Relaxed structures from a DFT study of a Si dangling bond (backed by two Si and one Ge) near the interface of HfO2/SiO2 on Si0.5Ge0.5(001) strained to Si

They can include metastable forms and reference structures, such as a clean host or a free molecule. Learned potentials proposed many of the starting structures, and made any amorphous part.

A reaction's end (Ge40H5Hf33O130Si82, net moment 1 μB), relaxed in r2SCAN:
290
Lattice="10.8885 0 0 0 10.8885 0 1.0953 -0.3708 38.3968" pbc="T T T"
O 2.841 2.738 0.006
O 8.305 8.116 0.053
Si 9.457 9.261 0.142
Si 4.029 3.85 0.165
Si 1.964 7.042 0.242
Si 4.029 9.426 0.231
Si 1.589 1.73 0.27
Si 7.207 6.957 0.347
Si 7.479 1.798 0.428
Si 9.112 3.607 0.438
Si 0.197 8.095 1.44
Si 2.824 0.081 1.496
Si 5.64 2.738 1.544
Ge 5.595 8.213 1.533
Si 8.47 0.033 1.572
Si 3.02 5.477 1.579
Ge 0.066 2.785 1.677
Si 8.301 5.4 1.682
Si 4.245 1.369 2.912
Si 9.754 6.779 2.938
Ge 1.533 9.505 2.887
Ge 7.009 9.591 2.944
Ge 1.545 4.185 2.98
Ge 4.31 6.829 3.032
Ge 9.743 1.308 3.111
Ge 6.921 4.078 3.067
Si 5.575 0.013 4.345
Si 2.908 2.733 4.307
Si 8.377 8.158 4.296
Si 8.349 2.723 4.421
Si 0.162 5.48 4.41
Si 2.914 8.212 4.358
Ge 5.626 5.472 4.5
Ge 0.248 10.827 4.454
Ge 6.968 1.346 5.762
Ge 1.607 1.399 5.806
Ge 4.18 4.079 5.803
Si 9.714 4.087 5.792
Ge 1.562 6.835 5.762
Ge 7.059 6.865 5.826
Si 4.264 9.541 5.777
Ge 9.666 9.491 5.793
Si 2.946 0.01 7.194
Si 8.343 0.012 7.173
Ge 5.608 2.726 7.188
Si 11.051 2.722 7.187
Si 8.388 5.44 7.199
Si 2.892 5.491 7.198
Si 5.608 8.187 7.191
Ge 11.065 8.153 7.217
Ge 4.26 1.372 8.637
Si 9.688 1.353 8.564
Ge 1.547 4.102 8.575
Ge 6.992 4.104 8.602
Si 4.267 6.806 8.583
Ge 7.013 9.533 8.587
Ge 1.563 9.552 8.603
Ge 9.691 6.795 8.651
Ge 5.671 0.018 10.039
Si 10.996 -0.022 9.96
Si 8.339 2.689 9.969
Si 2.936 2.8 9.997
Si 5.59 5.446 9.993
Si 2.942 8.168 9.976
Si 8.349 8.191 10.035
Ge 11.074 5.429 10.061
Ge 1.532 1.366 11.238
Si 4.294 4.109 11.448
Ge 9.616 4.059 11.411
Ge 1.588 6.847 11.424
Ge 6.963 6.801 11.392
Ge 4.291 9.514 11.413
Si 9.683 9.536 11.439
Ge 7.033 1.385 11.499
Si 2.909 0.081 12.645
Ge 11.038 2.636 12.714
Si 2.97 5.502 12.819
Si 8.289 5.452 12.817
Si 11.052 8.183 12.798
Si 8.343 -0.051 12.911
Si 5.621 2.74 12.878
Ge 5.656 8.176 12.918
Ge 1.557 4.061 14.021
Ge 1.603 9.604 14.042
Si 4.249 1.296 14.15
Si 9.697 6.799 14.147
Ge 9.739 1.284 14.269
Ge 6.959 4.112 14.326
Ge 4.197 6.868 14.376
Ge 7.057 9.511 14.473
Si 10.903 5.213 15.349
Si 2.649 2.496 15.376
Si 0.541 0.187 15.527
Si 8.7 2.976 15.512
Si 3.256 8.779 15.524
Si 5.048 10.397 15.452
Si 5.832 5.771 15.655
Si 8.275 7.803 15.755
O 1.569 1.393 15.925
O 9.817 4.107 15.957
O 7.052 6.773 16.072
H 0.76 5.874 16.442
O 3.116 3.285 16.72
O 8.179 2.225 16.863
O 11.209 10.271 16.942
O 2.5 8.683 17.005
O 5.107 5.449 17.076
O 8.992 8.005 17.226
H 8.265 10.25 17.612
H 7.616 10.604 17.564
Si 1.306 9.367 17.887
O 6.537 3.636 18.225
Si 2.641 3.35 18.268
O 10.091 5.883 18.34
Si 7.888 2.758 18.363
O 1.119 3.953 18.385
Si 5.333 4.683 18.47
Si 9.835 7.47 18.515
O 11.26 8.232 18.56
O 9.286 3.452 18.846
O 2.724 1.869 18.885
O 3.861 4.186 18.965
Si 10.567 4.468 18.987
O 1.987 10.245 19.062
O 7.424 1.583 19.346
O 5.934 5.617 19.647
Si 2.108 0.759 19.869
O 9.031 7.736 19.932
O 0.615 1.302 20.234
O 6.687 10.109 20.318
Si 7.557 0.58 20.593
O 10.799 4.719 20.558
O 9.16 0.294 20.724
Si 6.415 5.212 21.143
O 2.976 0.592 21.216
Si 10.415 1.053 21.378
O 7.867 4.556 21.384
Si 9.232 8.001 21.529
Hf 6.032 8.827 21.645
O 5.327 4.167 21.779
O 6.417 6.682 21.85
O 10.412 8.958 21.877
O 7.134 1.216 22.007
O 3.295 5.77 21.991
O 10.052 2.432 22.229
Hf 9.753 4.48 22.15
O 4.182 8.248 22.21
O 9.355 6.595 22.392
O 7.899 8.592 22.364
O 2.891 3.154 22.505
Si 3.928 4.378 22.528
O 1.585 7.704 22.475
O 11.043 0.285 22.663
Si 3.05 7.197 22.696
O 5.419 10.298 22.914
Hf 3.188 1.046 23.129
Hf 0.719 9.241 23.439
O 11.324 4.826 23.471
O 2.607 9.966 23.617
Hf 7.62 6.657 23.659
Hf 6.613 0.861 23.885
O 4.941 1.977 23.925
O 1.615 1.82 24.052
O 6.506 5.029 24.146
O 3.872 4.618 24.183
Hf 10.461 1.548 24.284
O 8.44 2 24.347
O 8.893 4.881 24.272
O 3.381 7.222 24.372
O 5.916 7.635 24.369
Hf 1.877 3.836 24.498
Hf 4.467 9.206 24.455
O 11.494 7.838 24.979
Hf 10.463 6.043 25.061
O 8.766 7.468 25.114
O 10.663 10.61 25.06
O 6.25 10.156 25.23
Hf 7.537 3.624 25.341
Hf 5.075 5.94 25.311
O 3.747 0.349 25.381
O 11.031 3.084 25.583
O 1.413 5.49 25.792
O 6.615 1.682 25.889
Hf 4.577 2.213 26.058
O 2.748 3.017 26.222
O 5.621 4.026 26.254
Hf 2.187 7.327 26.334
O 3.746 8.783 26.358
O 6.734 6.281 26.65
O 3.792 6.036 26.833
O 9.821 6.003 26.934
O 8.632 9.779 26.854
Hf 6.846 -0.239 27.096
Hf 8.33 7.596 27.111
Hf 10.552 10.429 27.114
O 1.485 0.783 27.172
O 8.029 3.767 27.234
O 1.309 9.126 27.193
Hf 3.049 10.482 27.23
O 9.955 1.462 27.359
Hf 0.968 2.722 27.481
O 4.722 0.89 27.681
O 6.527 8.817 27.886
Hf 6.54 4.922 28.217
O 10.002 7.951 28.348
O 1.972 6.91 28.395
O 7.299 1.138 28.526
O 10.422 3.921 28.528
O 2.273 3.795 28.641
Hf 8.908 2.503 28.705
O 4.937 3.665 28.769
Hf 3.405 5.478 28.815
O 8.053 6.178 28.874
Hf 9.985 5.861 29.078
O 5.253 6.388 29.173
O 2.798 9.727 29.191
O 10.65 10.34 29.199
Hf 0.862 8.518 29.304
Hf 5.63 1.886 29.533
O 0.955 1.872 29.67
O 7.328 3.476 29.73
Hf 5.795 8.327 29.715
O 5.441 10.484 29.984
O 3.76 1.511 30.221
O 11.098 6.942 30.44
Hf 2.387 2.973 30.523
O 9.309 1.888 30.599
O 2.937 5.117 30.702
O 7.41 8.2 30.695
Hf 3.638 10.365 30.843
Hf 10.929 0.495 30.909
O 9.564 4.673 31.06
O 4.429 8.47 31.211
O 0.945 9.366 31.213
O 5.877 2.514 31.565
Hf 7.957 3.249 31.721
O 1.975 0.861 31.924
O 1.083 3.694 31.97
Si 10.603 4.507 32.276
Si 7.737 8.405 32.264
O 3.526 3.384 32.395
O 7.102 4.933 32.401
O 9.198 7.844 32.531
Hf 11.19 7.873 32.469
O 9.907 0.095 32.598
O 2.418 7.217 32.584
O 7.487 9.954 32.629
Si 4.857 2.607 32.84
Hf 2.538 5.189 32.78
O 7.83 1.707 32.948
O 11.259 5.816 32.945
O 3.241 9.841 33.019
O 6.525 7.594 33.082
Si 8.432 0.247 33.24
O 4.288 1.122 33.209
Si 2.775 0.479 33.312
O 4.749 5.946 33.262
Hf 4.081 7.955 33.282
O 9.785 3.582 33.372
Si 6.398 5.94 33.415
O 5.46 3.326 34.176
O 11.217 8.721 34.262
O 1.947 0.777 34.628
O 2.463 5.196 34.741
O 7.205 5.839 34.831
O 8.284 0.065 34.864
Si 10.002 3.431 35.036
O 3.441 7.612 35.14
O 11.526 2.876 35.383
O 8.803 2.511 35.569
O 9.667 4.914 35.568
O 9.279 7.465 35.571
O 3.504 2.54 35.651
Si 5.131 2.798 35.702
Si 10.778 8.135 35.694
O 6.212 1.565 35.829
Si 1.975 1.951 35.757
Si 8.513 6.052 35.785
Si 2.465 6.448 35.763
Si 7.824 1.241 35.871
O 11.846 6.975 36.051
O 10.836 9.209 36.944
O 5.463 3.789 36.957
O 1.883 1.248 37.214
O 2.887 5.875 37.227
O 7.909 5.951 37.289
O 8.156 0.779 37.373
H 5.731 9.605 37.386
H 10.682 3.652 37.501
O 4.003 7.937 38.209

A reaction's end (Ge40H5Hf33O130Si82, net moment 1 μB), relaxed in r2SCAN under constraints:
290
Lattice="10.8885 0 0 0 10.8885 0 1.0953 -0.3708 38.3968" pbc="T T T"
O 2.846 2.759 0.009
O 8.309 8.136 0.055
Si 9.46 9.282 0.141
Si 4.034 3.872 0.163
Si 1.971 7.063 0.244
Si 4.036 9.448 0.232
Si 1.595 1.749 0.273
Si 7.212 6.977 0.348
Si 7.485 1.819 0.43
Si 9.119 3.629 0.439
Si 0.203 8.12 1.44
Si 2.832 0.103 1.499
Si 5.646 2.763 1.544
Ge 5.602 8.236 1.536
Si 8.478 0.056 1.573
Si 3.027 5.5 1.581
Ge 0.073 2.808 1.68
Si 8.309 5.422 1.683
Si 4.254 1.396 2.912
Si 9.762 6.804 2.939
Ge 1.539 9.528 2.889
Ge 7.015 9.616 2.946
Ge 1.552 4.209 2.982
Ge 4.317 6.853 3.034
Ge 9.75 1.331 3.114
Ge 6.928 4.102 3.068
Si 5.584 0.043 4.347
Si 2.916 2.759 4.309
Si 8.386 8.185 4.298
Si 8.357 2.749 4.423
Si 0.172 5.506 4.411
Si 2.922 8.238 4.361
Ge 0.257 -0.036 4.457
Ge 5.636 5.498 4.501
Ge 1.616 1.425 5.809
Ge 6.98 1.373 5.768
Ge 4.192 4.104 5.804
Si 9.722 4.115 5.793
Ge 1.571 6.861 5.766
Ge 7.068 6.893 5.827
Ge 9.675 9.516 5.795
Si 4.272 9.572 5.776
Si 2.953 0.036 7.2
Si 8.357 0.041 7.18
Ge 5.62 2.755 7.194
Si 11.059 2.75 7.188
Si 2.906 5.519 7.201
Si 8.399 5.471 7.201
Si 5.62 8.224 7.188
Ge 11.074 8.179 7.222
Ge 4.273 1.395 8.639
Si 9.703 1.384 8.572
Ge 1.556 4.128 8.573
Ge 7.003 4.139 8.605
Si 4.279 6.849 8.576
Ge 1.565 9.579 8.611
Ge 7.027 9.56 8.591
Ge 9.698 6.825 8.658
Ge 5.684 0.043 10.047
Si 11.005 0.007 9.978
Si 8.351 2.722 9.971
Si 2.949 2.826 9.997
Si 5.607 5.5 9.984
Si 2.952 8.198 9.979
Ge 11.09 5.458 10.063
Si 8.361 8.223 10.05
Ge 1.562 1.384 11.25
Ge 9.637 4.087 11.411
Si 4.304 4.164 11.415
Ge 6.975 6.839 11.411
Ge 1.596 6.88 11.429
Ge 4.306 9.534 11.419
Ge 7.038 1.426 11.497
Si 9.682 9.572 11.466
Si 2.968 0.122 12.681
Ge 11.057 2.65 12.717
Si 5.615 2.799 12.845
Si 2.978 5.523 12.818
Si 8.317 5.488 12.825
Si 11.076 8.223 12.816
Si 8.326 -0.008 12.937
Ge 5.657 8.195 12.942
Ge 1.577 4.069 14.021
Si 4.306 1.36 14.129
Ge 1.647 9.636 14.057
Si 9.729 6.83 14.161
Ge 9.758 1.307 14.275
Ge 6.973 4.134 14.299
Ge 4.193 6.87 14.392
Ge 7.033 9.545 14.5
Si 2.688 2.494 15.389
Si 10.921 5.223 15.364
Si 0.558 0.203 15.53
Si 8.702 2.999 15.497
Si 5.851 5.768 15.65
Si 3.214 8.736 15.585
Si 8.277 7.832 15.768
O 1.599 1.399 15.928
O 9.818 4.128 15.956
O 7.08 6.765 16.048
Si 5.189 10.014 16.029
H 0.773 5.874 16.465
O 3.105 3.314 16.729
O 8.156 2.242 16.834
O 11.196 10.289 16.94
H 5.088 0.251 16.955
O 2.391 8.585 17.024
O 5.153 5.417 17.075
H 5.684 9.211 17.173
O 8.938 8.062 17.26
Si 1.257 9.365 17.902
Si 2.612 3.38 18.273
O 6.484 3.554 18.289
O 10.052 5.915 18.342
Si 7.875 2.729 18.35
O 1.088 3.982 18.378
Si 5.325 4.661 18.481
Si 9.776 7.499 18.542
O 11.186 8.283 18.619
O 9.253 3.47 18.825
O 2.691 1.898 18.89
O 3.832 4.22 18.969
Si 10.53 4.492 18.977
O 1.995 10.255 19.034
O 7.496 1.486 19.283
O 5.944 5.6 19.647
Si 2.091 0.764 19.855
O 8.974 7.734 19.964
O 0.586 1.277 20.219
O 6.69 10.076 20.315
Si 7.556 0.549 20.584
O 10.762 4.726 20.55
O 9.15 0.254 20.783
Si 6.409 5.193 21.147
O 2.958 0.594 21.203
Si 10.413 1.035 21.388
O 7.856 4.533 21.397
Si 9.207 7.994 21.555
Hf 6.022 8.802 21.639
O 5.311 4.154 21.777
O 6.41 6.663 21.857
O 10.389 8.947 21.902
O 7.092 1.226 21.968
O 3.281 5.759 21.995
O 10.056 2.42 22.231
Hf 9.741 4.469 22.156
O 4.172 8.234 22.217
O 9.338 6.583 22.407
O 7.877 8.58 22.395
O 2.871 3.147 22.501
Si 3.913 4.367 22.527
O 1.574 7.696 22.476
O 11.068 0.28 22.667
Si 3.038 7.186 22.701
O 5.418 10.279 22.903
Hf 3.168 1.037 23.118
Hf 0.713 9.232 23.446
O 11.313 4.82 23.475
O 2.604 9.957 23.614
Hf 7.605 6.643 23.672
Hf 6.601 0.856 23.858
O 4.923 1.961 23.91
O 1.61 1.817 24.065
O 3.863 4.602 24.184
O 6.493 5.012 24.152
Hf 10.457 1.541 24.288
O 8.43 1.986 24.332
O 8.883 4.869 24.282
O 3.368 7.209 24.376
O 5.902 7.62 24.38
Hf 1.866 3.831 24.503
Hf 4.461 9.197 24.452
O 11.486 7.831 24.986
Hf 10.452 6.035 25.065
O 8.757 7.46 25.121
O 10.655 10.603 25.062
O 6.241 10.154 25.218
Hf 7.526 3.61 25.342
Hf 5.061 5.926 25.316
O 3.735 0.341 25.383
O 11.02 3.077 25.587
O 1.402 5.483 25.797
O 6.603 1.676 25.871
Hf 4.563 2.203 26.046
O 2.738 3.014 26.229
O 5.61 4.015 26.263
Hf 2.178 7.322 26.338
O 3.736 8.777 26.356
O 6.724 6.275 26.653
O 3.781 6.029 26.838
O 9.814 5.999 26.94
O 8.624 9.775 26.852
Hf 6.84 -0.239 27.083
Hf 8.321 7.591 27.114
Hf 10.543 10.423 27.117
O 1.476 0.779 27.176
O 8.019 3.761 27.235
O 1.301 9.123 27.195
Hf 3.041 10.478 27.229
O 9.946 1.456 27.36
Hf 0.961 2.719 27.486
O 4.712 0.895 27.678
O 6.515 8.821 27.884
Hf 6.533 4.92 28.221
O 9.995 7.951 28.349
O 1.965 6.908 28.399
O 7.287 1.138 28.517
O 10.412 3.917 28.53
O 2.263 3.797 28.647
Hf 8.899 2.499 28.704
O 4.927 3.674 28.787
Hf 3.401 5.477 28.822
O 8.046 6.176 28.878
Hf 9.979 5.859 29.08
O 5.248 6.394 29.175
O 2.793 9.725 29.192
O 10.642 10.339 29.202
Hf 0.856 8.517 29.305
Hf 5.62 1.885 29.532
O 0.949 1.872 29.674
O 7.322 3.474 29.731
Hf 5.789 8.333 29.715
O 5.432 10.49 29.986
O 3.751 1.512 30.224
O 11.09 6.943 30.443
Hf 2.381 2.975 30.527
O 9.301 1.885 30.6
O 2.928 5.12 30.708
O 7.405 8.21 30.694
Hf 3.627 10.367 30.844
Hf 10.922 0.495 30.912
O 9.56 4.672 31.062
O 4.424 8.474 31.212
O 0.943 9.367 31.214
O 5.872 2.512 31.566
Hf 7.951 3.25 31.721
O 1.969 0.864 31.929
O 1.078 3.695 31.977
Si 10.599 4.509 32.28
Si 7.733 8.41 32.264
O 3.523 3.387 32.398
O 7.098 4.934 32.403
O 9.194 7.849 32.531
Hf 11.186 7.875 32.47
O 9.903 0.098 32.603
O 2.415 7.219 32.587
O 7.484 9.958 32.636
Si 4.854 2.609 32.842
Hf 2.534 5.191 32.785
O 11.256 5.819 32.948
O 7.827 1.711 32.953
O 3.237 9.845 33.022
O 6.522 7.596 33.08
Si 8.429 0.252 33.246
O 4.284 1.125 33.215
Si 2.772 0.482 33.316
O 4.746 5.95 33.267
Hf 4.079 7.958 33.282
O 9.781 3.587 33.377
Si 6.396 5.944 33.417
O 5.459 3.33 34.175
O 11.216 8.728 34.261
O 1.946 0.783 34.635
O 2.459 5.206 34.748
O 7.206 5.847 34.832
O 8.281 0.073 34.871
Si 10.001 3.439 35.04
O 3.439 7.623 35.141
O 11.525 2.884 35.388
O 8.801 2.52 35.575
O 9.666 4.923 35.572
O 9.279 7.475 35.573
O 3.503 2.55 35.653
Si 5.13 2.808 35.703
Si 10.777 8.147 35.694
O 6.21 1.576 35.837
Si 1.974 1.96 35.76
Si 8.513 6.063 35.786
Si 2.464 6.46 35.766
Si 7.823 1.251 35.877
O 11.845 6.987 36.057
O 10.836 9.226 36.941
O 5.463 3.806 36.954
O 1.886 1.262 37.22
O 2.889 5.893 37.231
O 7.911 5.967 37.293
O 8.156 0.792 37.38
H 5.738 9.625 37.387
H 10.691 3.676 37.503
O 4.01 7.958 38.21

A reaction's end (Ge40H5Hf33O130Si82, net moment 1 μB), relaxed in r2SCAN:
290
Lattice="10.8885 0 0 0 10.8885 0 1.0953 -0.3708 38.3968" pbc="T T T"
O 2.844 2.744 0.008
O 8.308 8.121 0.054
Si 9.46 9.266 0.14
Si 4.033 3.855 0.163
Si 1.969 7.049 0.243
Si 4.034 9.433 0.231
Si 1.593 1.735 0.271
Si 7.21 6.962 0.346
Si 7.484 1.803 0.429
Si 9.116 3.613 0.438
Si 0.201 8.102 1.439
Si 2.829 0.088 1.497
Si 5.645 2.745 1.544
Ge 5.6 8.22 1.533
Si 8.476 0.039 1.571
Si 3.025 5.484 1.579
Ge 0.071 2.792 1.678
Si 8.306 5.406 1.682
Si 4.251 1.377 2.912
Si 9.759 6.787 2.938
Ge 1.538 9.512 2.887
Ge 7.014 9.598 2.944
Ge 1.55 4.193 2.98
Ge 4.315 6.836 3.032
Ge 9.748 1.315 3.111
Ge 6.926 4.085 3.067
Si 5.581 0.021 4.345
Si 2.913 2.742 4.307
Si 8.383 8.167 4.297
Si 8.355 2.731 4.42
Si 0.168 5.488 4.41
Si 2.92 8.22 4.358
Ge 5.632 5.481 4.5
Ge 0.255 10.836 4.454
Ge 1.612 1.408 5.806
Ge 6.975 1.355 5.762
Ge 4.186 4.088 5.803
Si 9.72 4.095 5.792
Ge 1.568 6.844 5.762
Ge 7.065 6.874 5.827
Si 4.27 9.549 5.776
Ge 9.672 9.501 5.793
Si 2.953 0.02 7.193
Si 8.35 0.023 7.173
Ge 5.615 2.737 7.187
Si 11.057 2.732 7.187
Si 2.899 5.502 7.198
Si 8.394 5.45 7.198
Si 5.614 8.197 7.192
Ge 11.072 8.163 7.216
Ge 4.267 1.382 8.635
Si 9.694 1.365 8.566
Ge 1.554 4.112 8.574
Ge 6.998 4.115 8.602
Si 4.273 6.818 8.585
Ge 9.697 6.805 8.65
Ge 7.019 9.542 8.586
Ge 1.569 9.562 8.603
Ge 5.678 0.028 10.038
Si 11.003 -0.012 9.96
Si 8.345 2.704 9.97
Si 2.946 2.811 9.994
Si 5.598 5.458 9.995
Si 2.949 8.18 9.978
Si 8.356 8.2 10.034
Ge 11.082 5.441 10.06
Ge 1.543 1.376 11.232
Si 4.302 4.121 11.448
Ge 9.621 4.076 11.41
Ge 6.971 6.814 11.396
Ge 1.594 6.86 11.425
Ge 4.3 9.526 11.415
Si 9.689 9.545 11.438
Ge 7.038 1.398 11.497
Si 2.918 0.094 12.645
Ge 11.049 2.65 12.701
Si 2.978 5.516 12.818
Si 8.3 5.469 12.824
Si 11.057 8.193 12.801
Si 8.348 -0.04 12.905
Si 5.628 2.753 12.88
Ge 5.663 8.188 12.925
Ge 1.56 4.076 14.013
Ge 1.613 9.614 14.039
Si 4.254 1.311 14.153
Ge 9.754 1.293 14.25
Si 9.7 6.819 14.163
Ge 6.97 4.122 14.327
Ge 4.206 6.876 14.382
Ge 7.061 9.534 14.479
Si 10.909 5.222 15.349
Si 2.648 2.512 15.369
Si 0.548 0.197 15.518
Si 8.715 2.976 15.496
Si 3.262 8.788 15.524
Si 5.05 10.413 15.46
Si 5.845 5.779 15.66
Si 8.272 7.833 15.768
O 1.57 1.407 15.917
O 9.826 4.11 15.95
O 7.055 6.794 16.078
H 0.771 5.872 16.445
O 3.103 3.306 16.715
O 8.203 2.198 16.837
O 11.216 10.284 16.934
O 2.502 8.688 17.005
O 5.127 5.446 17.082
O 8.961 8.066 17.249
Si 1.305 9.378 17.881
O 6.511 3.568 18.191
Si 7.893 2.733 18.333
Si 2.623 3.363 18.263
O 10.074 5.91 18.324
O 1.104 3.973 18.38
Si 5.336 4.641 18.459
Si 9.822 7.498 18.515
O 11.254 8.247 18.555
O 9.264 3.478 18.815
O 2.706 1.879 18.873
O 3.852 4.188 18.958
Si 10.545 4.491 18.972
O 1.994 10.25 19.055
O 7.476 1.54 19.309
H 5.135 8.477 19.445
O 5.963 5.552 19.641
H 5.046 7.767 19.689
Si 2.105 0.766 19.864
O 9.028 7.748 19.938
O 0.61 1.301 20.23
O 6.71 10.117 20.316
O 10.769 4.729 20.544
Si 7.571 0.584 20.596
O 9.167 0.289 20.766
O 2.978 0.596 21.206
Si 6.412 5.173 21.155
Si 10.43 1.053 21.392
O 7.862 4.525 21.411
Si 9.216 7.997 21.538
Hf 6.011 8.803 21.596
O 5.311 4.138 21.779
O 6.394 6.654 21.842
O 10.386 8.956 21.911
O 7.116 1.249 21.986
O 3.301 5.766 21.994
O 10.07 2.431 22.243
Hf 9.755 4.477 22.158
O 4.182 8.242 22.284
O 9.34 6.586 22.39
O 7.866 8.57 22.351
O 2.866 3.151 22.503
Si 3.915 4.363 22.531
O 1.58 7.697 22.477
O 11.075 0.285 22.667
Si 3.039 7.181 22.721
O 5.426 10.284 22.887
Hf 3.173 1.036 23.129
O 11.325 4.83 23.475
Hf 0.715 9.234 23.451
O 2.601 9.961 23.619
Hf 7.604 6.643 23.658
Hf 6.601 0.854 23.86
O 4.926 1.965 23.911
O 1.614 1.817 24.072
O 6.5 5.01 24.148
O 3.866 4.599 24.186
Hf 10.461 1.54 24.296
O 8.438 1.982 24.341
O 8.89 4.869 24.272
O 3.364 7.192 24.392
O 5.91 7.608 24.39
Hf 4.474 9.186 24.434
Hf 1.869 3.831 24.508
O 11.488 7.827 24.986
Hf 10.455 6.034 25.067
O 8.756 7.453 25.113
O 10.659 10.596 25.061
O 6.246 10.146 25.211
Hf 7.533 3.608 25.34
Hf 5.069 5.92 25.321
O 3.741 0.345 25.378
O 11.021 3.08 25.589
O 1.403 5.48 25.805
O 6.605 1.671 25.872
Hf 4.568 2.2 26.05
O 2.742 3.012 26.232
O 5.617 4.011 26.259
Hf 2.184 7.318 26.339
O 3.74 8.776 26.345
O 6.729 6.266 26.658
O 3.788 6.024 26.843
O 8.626 9.767 26.849
O 9.809 5.993 26.939
Hf 6.841 -0.247 27.079
Hf 8.323 7.585 27.111
Hf 10.546 10.416 27.116
O 1.479 0.773 27.171
O 8.023 3.753 27.234
O 1.305 9.117 27.195
Hf 3.045 10.472 27.222
O 9.949 1.45 27.356
Hf 0.965 2.713 27.487
O 4.717 0.884 27.677
O 6.517 8.814 27.881
Hf 6.537 4.911 28.224
O 9.999 7.943 28.347
O 1.973 6.904 28.403
O 7.291 1.128 28.515
O 10.414 3.91 28.53
O 2.265 3.791 28.649
Hf 8.902 2.489 28.702
O 4.931 3.661 28.78
Hf 3.405 5.471 28.823
O 8.048 6.169 28.881
Hf 9.98 5.852 29.08
O 5.252 6.383 29.178
O 2.797 9.72 29.187
O 10.645 10.332 29.2
Hf 0.86 8.509 29.304
Hf 5.624 1.874 29.532
O 0.952 1.864 29.672
O 7.325 3.463 29.73
Hf 5.792 8.325 29.714
O 5.436 10.482 29.987
O 3.755 1.503 30.222
O 11.092 6.936 30.442
Hf 2.384 2.966 30.527
O 9.304 1.877 30.598
O 2.934 5.11 30.71
O 7.408 8.203 30.692
Hf 3.63 10.358 30.841
Hf 10.925 0.488 30.91
O 9.562 4.664 31.062
O 4.426 8.465 31.21
O 0.947 9.359 31.212
O 5.875 2.503 31.565
Hf 7.954 3.24 31.72
O 1.972 0.856 31.926
O 1.08 3.686 31.976
Si 10.601 4.5 32.279
Si 7.736 8.4 32.262
O 3.525 3.376 32.399
O 7.1 4.924 32.402
O 9.196 7.839 32.529
Hf 11.188 7.866 32.468
O 9.906 0.088 32.601
O 2.417 7.21 32.585
O 7.486 9.948 32.635
Si 4.856 2.598 32.841
Hf 2.537 5.181 32.785
O 11.257 5.81 32.947
O 7.83 1.701 32.952
O 3.237 9.835 33.02
O 6.524 7.586 33.077
Si 8.432 0.242 33.244
O 4.287 1.115 33.213
Si 2.774 0.472 33.314
O 4.748 5.94 33.265
Hf 4.08 7.949 33.28
O 9.783 3.577 33.376
Si 6.398 5.934 33.415
O 5.461 3.319 34.175
O 11.217 8.717 34.261
O 1.947 0.773 34.631
O 2.462 5.194 34.747
O 7.207 5.837 34.83
O 8.285 0.062 34.868
Si 10.002 3.428 35.039
O 3.441 7.611 35.139
O 11.526 2.873 35.387
O 8.803 2.509 35.574
O 9.668 4.912 35.571
O 9.281 7.464 35.572
O 3.505 2.538 35.653
Si 5.132 2.795 35.702
Si 10.779 8.135 35.693
O 6.212 1.563 35.834
Si 1.976 1.949 35.758
Si 8.514 6.051 35.785
Si 2.466 6.448 35.764
Si 7.825 1.239 35.874
O 11.847 6.976 36.055
O 10.837 9.212 36.941
O 5.465 3.791 36.955
O 1.886 1.248 37.217
O 2.891 5.88 37.229
O 7.91 5.954 37.29
O 8.157 0.778 37.377
H 5.736 9.612 37.386
H 10.688 3.659 37.502
O 4.007 7.944 38.21
